Relaxed structures from a DFT study of the reaction C3H9OSi* + H* → C3H10OSi at a full inhibitor layer of (dimethylamino)trimethylsilane (bound by SiMe3(NMe2) + H* → SiC3H9* + C2H7N; 2.5 per nm²) on amorphous Si2N2O with 1.7 NH2, 3.4 OH and 3.4 NH per nm²

They can include metastable forms and reference structures, such as a clean host or a free molecule. Learned potentials proposed many of the starting structures, and made any amorphous part.

A slab (C9H48N38O18Si38), relaxed in r2SCAN+rVV10 with the first 43 atoms held:
151
Lattice="10.922 0 0 0.0679 10.7905 0 0 0 30" pbc="T T F"
H 0.708 9.594 6
H 10.115 7.177 6.79
N 0.896 10.101 6.853
H 7.609 5.787 6.981
H 4.85 7.588 7.139
H 3.106 3.447 7.18
H 0.412 4.178 7.151
H 6.426 8.573 7.281
H 3.903 5.499 7.486
H 7.761 3.693 7.649
O 9.733 1.228 7.785
H 4.053 0.94 7.923
N 7.094 8.241 7.956
Si 10.594 10.637 7.956
N 2.712 3.195 8.079
Si 4.576 6.609 8.206
Si 7.427 6.565 8.23
Si 10.137 7.73 8.165
N 9.49 9.339 8.226
N 7.232 0.273 8.261
Si 1.631 9.395 8.302
H 3.095 9.39 8.338
N 7.762 3.069 8.437
Si 1.142 3.917 8.402
H 6.286 0.528 8.525
Si 8.35 1.501 8.583
N 0.922 7.84 8.628
Si 3.59 1.934 8.909
Si 7.85 9.495 8.861
N 6.018 6.035 9.082
N 8.939 6.819 9.06
N 0.775 10.541 9.269
N 3.588 7.161 9.469
O 0.424 2.97 9.571
N 1.164 5.246 9.554
Si 1.85 6.815 9.665
O 4.874 2.335 9.835
O 2.588 1.441 10.069
Si 8.107 3.356 10.133
N 8.503 1.684 10.305
N 9.365 4.446 10.44
Si 9.002 6.091 10.548
Si 0.161 4.258 10.594
Si 1.45 0.448 10.612
N 7.656 9.651 10.613
Si 6.162 5.465 10.729
N 6.687 3.829 10.951
Si 3.834 7.173 11.177
Si 7.766 0.533 11.252
Si 5.563 2.573 11.298
O 10.34 6.619 11.279
N 2.1 7.261 11.343
O 2.444 10.037 11.258
N 7.526 6.307 11.387
O 4.793 5.888 11.495
N 0.433 1.038 11.914
N 6.274 1.11 11.965
O 4.41 8.379 12.097
Si 1.8 8.789 12.055
N 0.132 9.121 12.117
O 4.619 3.399 12.318
N 0.429 4.022 12.326
Si 7.962 9.197 12.325
N 8.788 10.723 12.538
Si 10.425 7.637 12.551
Si 10.451 10.625 12.723
Si 0.853 2.425 12.877
Si 8.011 6.399 13.028
N 8.83 7.902 12.98
N 2.483 2.253 13.279
Si 5.958 0.167 13.448
N 6.652 9.306 13.441
Si 3.702 3.385 13.631
Si 4.005 8.971 13.609
Si 10.766 5.071 13.714
N 0.377 6.739 13.692
N 2.327 8.684 13.69
N 4.347 10.665 13.691
N 9.01 5.153 13.754
O 3.22 4.803 14.24
Si 3.286 1.111 14.318
O 0.044 2.162 14.302
N 6.865 6.402 14.267
O 10.637 10.516 14.375
O 6.615 1.002 14.696
Si 1.382 7.691 14.739
Si 6.42 8.033 14.701
N 4.382 2.379 14.846
O 6.817 3.677 14.82
N 4.749 8.167 14.899
Si 7.735 5.01 14.963
Si 0.403 0.88 15.244
N 0.626 4.577 15.167
N 2.075 0.535 15.343
H 4.18 7.44 15.329
Si 6 2.372 15.359
H 10.802 9.139 15.447
Si 2.232 5.042 15.543
H 0.265 3.757 15.63
N 2.347 6.729 15.775
O 0.506 8.518 15.855
H 2.332 10.476 15.86
O 7.227 8.322 16.072
H 7.887 0.317 16.435
N 8.347 5.059 16.541
O 10.783 1.033 16.749
H 2.128 7.004 16.726
H 8.96 5.824 16.786
O 2.69 4.316 16.926
N 6.114 2.407 17.067
H 4.96 10.155 17.136
H 4.957 6.454 17.161
H 7.732 4.832 17.308
H 9.233 10.238 17.258
H 7.043 2.274 17.444
C 8.203 10.576 17.353
Si 7.141 9.082 17.526
H 5.482 1.787 17.557
H 5.622 4.883 17.646
H 2.834 1.587 17.754
C 5.376 9.536 17.937
C 4.972 5.705 17.954
H 4.726 8.665 18.042
H 2.587 10.661 18.063
H 8.09 0.474 18.198
Si 0.43 1.151 18.308
H 0.384 3.622 18.29
Si 3.306 4.978 18.323
C 2.275 0.889 18.377
H 8.945 7.772 18.554
H 1.08 6.065 18.709
H 2.354 7.291 18.701
H 9.748 2.959 18.773
H 5.393 6.169 18.849
C 7.894 7.947 18.804
C 10.829 2.841 18.888
H 7.394 6.98 18.857
H 5.328 10.107 18.869
C 2.114 6.267 19.001
H 10.866 9.619 18.973
H 4.218 2.899 19.331
H 2.611 0.987 19.412
C 10.727 10.608 19.416
C 3.53 3.687 19.64
H 9.675 10.72 19.668
H 7.869 8.397 19.8
H 0.155 3.015 19.938
H 2.591 3.229 19.948
H 2.147 6.252 20.094
H 0.376 10.628 20.35
H 3.962 4.181 20.515

A slab (C6H38N38O17Si37), relaxed in r2SCAN+rVV10 with the first 43 atoms held:
136
Lattice="10.922 0 0 0.0679 10.7905 0 0 0 30" pbc="T T F"
H 0.708 9.594 6
H 10.115 7.177 6.79
N 0.896 10.101 6.853
H 7.609 5.787 6.981
H 4.85 7.588 7.139
H 3.106 3.447 7.18
H 0.412 4.178 7.151
H 6.426 8.573 7.281
H 3.903 5.499 7.486
H 7.761 3.693 7.649
O 9.733 1.228 7.785
H 4.053 0.94 7.923
N 7.094 8.241 7.956
Si 10.594 10.637 7.956
N 2.712 3.195 8.079
Si 4.576 6.609 8.206
Si 7.427 6.565 8.23
Si 10.137 7.73 8.165
N 9.49 9.339 8.226
N 7.232 0.273 8.261
Si 1.631 9.395 8.302
H 3.095 9.39 8.338
N 7.762 3.069 8.437
Si 1.142 3.917 8.402
H 6.286 0.528 8.525
Si 8.35 1.501 8.583
N 0.922 7.84 8.628
Si 3.59 1.934 8.909
Si 7.85 9.495 8.861
N 6.018 6.035 9.082
N 8.939 6.819 9.06
N 0.775 10.541 9.269
N 3.588 7.161 9.469
O 0.424 2.97 9.571
N 1.164 5.246 9.554
Si 1.85 6.815 9.665
O 4.874 2.335 9.835
O 2.588 1.441 10.069
Si 8.107 3.356 10.133
N 8.503 1.684 10.305
N 9.365 4.446 10.44
Si 9.002 6.091 10.548
Si 0.161 4.258 10.594
Si 1.456 0.44 10.608
N 7.655 9.648 10.609
Si 6.161 5.465 10.731
N 6.687 3.826 10.951
Si 7.766 0.527 11.248
Si 3.829 7.178 11.184
Si 5.58 2.551 11.287
O 10.335 6.603 11.305
O 2.444 10.03 11.254
N 7.525 6.307 11.388
N 2.096 7.259 11.351
O 4.79 5.89 11.496
N 0.442 1.041 11.904
N 6.269 1.091 11.959
O 4.374 8.385 12.122
Si 1.796 8.791 12.073
N 0.124 9.119 12.091
O 4.628 3.34 12.318
N 0.433 4.021 12.317
Si 7.957 9.201 12.326
N 8.79 10.724 12.531
Si 10.428 7.644 12.565
Si 10.453 10.624 12.7
Si 0.861 2.42 12.869
Si 8.004 6.414 13.031
N 8.829 7.911 12.983
N 2.475 2.244 13.349
N 6.635 9.306 13.424
Si 5.94 0.16 13.453
Si 3.749 3.32 13.641
Si 3.965 8.979 13.641
Si 10.735 5.086 13.682
N 0.368 6.754 13.731
N 2.28 8.74 13.721
N 4.323 10.676 13.736
N 8.994 5.153 13.755
O 3.371 4.809 14.157
O 0.032 2.179 14.287
N 6.865 6.423 14.273
O 10.652 10.526 14.34
Si 3.261 1.099 14.416
O 6.62 0.988 14.693
O 6.796 3.67 14.749
Si 6.398 8.054 14.702
N 4.384 2.371 14.92
Si 1.375 7.752 14.851
N 4.732 8.162 14.897
Si 7.699 5.009 14.951
N 0.717 4.57 15.077
Si 2.193 5.384 15.081
Si 0.339 0.892 15.252
H 0.655 3.587 15.297
Si 6.038 2.361 15.369
H 4.136 7.493 15.395
N 2.026 0.602 15.478
H 10.671 9.12 15.46
N 2.406 6.805 15.774
O 0.411 8.561 15.89
O 7.194 8.425 16.065
H 2.272 10.585 16.067
N 8.228 5.04 16.556
O 10.565 1.102 16.683
H 5.149 10.562 16.802
H 8.767 5.835 16.871
N 6.264 2.434 17.061
H 2.284 2.657 17.341
H 7.576 4.732 17.265
H 7.214 2.321 17.392
H 8.263 0.036 17.531
H 4.339 9.175 17.531
H 5.65 1.876 17.636
H 1.033 3.9 17.604
Si 6.806 8.9 17.596
C 5.192 9.85 17.629
C 1.461 2.972 17.989
H 9.162 9.373 18.06
Si 0.152 1.65 18.173
C 8.233 9.94 18.161
H 5.906 6.685 18.253
H 9.215 3.228 18.361
H 5.087 10.398 18.571
H 1.797 10.591 18.647
C 6.62 7.393 18.683
H 7.57 6.874 18.828
C 9.602 2.43 19.001
H 1.884 3.197 18.973
C 0.834 0.206 19.127
H 8.802 1.717 19.203
H 0.174 10.188 19.204
H 8.135 10.255 19.203
H 6.247 7.677 19.671
H 9.893 2.884 19.951
H 1.113 0.51 20.139
